Relaxed crystal structures

V2N3 (Pnma), relaxed in r2SCAN:
{"group": "Pbnm", "cell": {"a": 7.725, "b": 7.679, "c": 2.772}, "sites": [["V", "4c", 0.3132, 0.9759, 0.25], ["V", "4c", 0.5008, 0.3027, 0.25], ["N", "4c", 0.8717, 0.0445, 0.25], ["N", "4c", 0.5524, 0.8814, 0.25], ["N", "4c", 0.1906, 0.221, 0.25]]}

VN2 (I4/mcm), relaxed in r2SCAN:
{"group": "I4/mcm", "cell": {"a": 4.293, "c": 4.943}, "sites": [["V", "4a", 0, 0, 0.25], ["N", "8h", 0.114, 0.614, 0]]}

BeV2N4 (I-42d), relaxed in r2SCAN:
{"group": "I-42d", "cell": {"a": 6.511, "c": 6.84}, "sites": [["V", "8d", 0.1197, 0.25, 0.125], ["Be", "4b", 0, 0, 0.5], ["N", "16e", 0.2825, 0.4709, 0.1517]]}

Li3V4N8 (P-4), relaxed in r2SCAN:
{"group": "P-4", "cell": {"a": 4.666, "c": 8.47}, "sites": [["V", "1a", 0, 0, 0], ["V", "1d", 0.5, 0.5, 0.5], ["V", "2g", 0, 0.5, 0.2476], ["Li", "1c", 0.5, 0.5, 0], ["Li", "2g", 0, 0.5, 0.7463], ["N", "4h", 0.1885, 0.2511, 0.1228], ["N", "4h", 0.6787, 0.739, 0.6325]]}

LiVN2 (R3m), relaxed in r2SCAN:
{"group": "R3m", "cell": {"a": 2.807, "c": 15.52}, "sites": [["V", "3a", 0, 0, 0], ["Li", "3a", 0, 0, 0.8265], ["N", "3a", 0, 0, 0.2612], ["N", "3a", 0, 0, 0.4092]]}
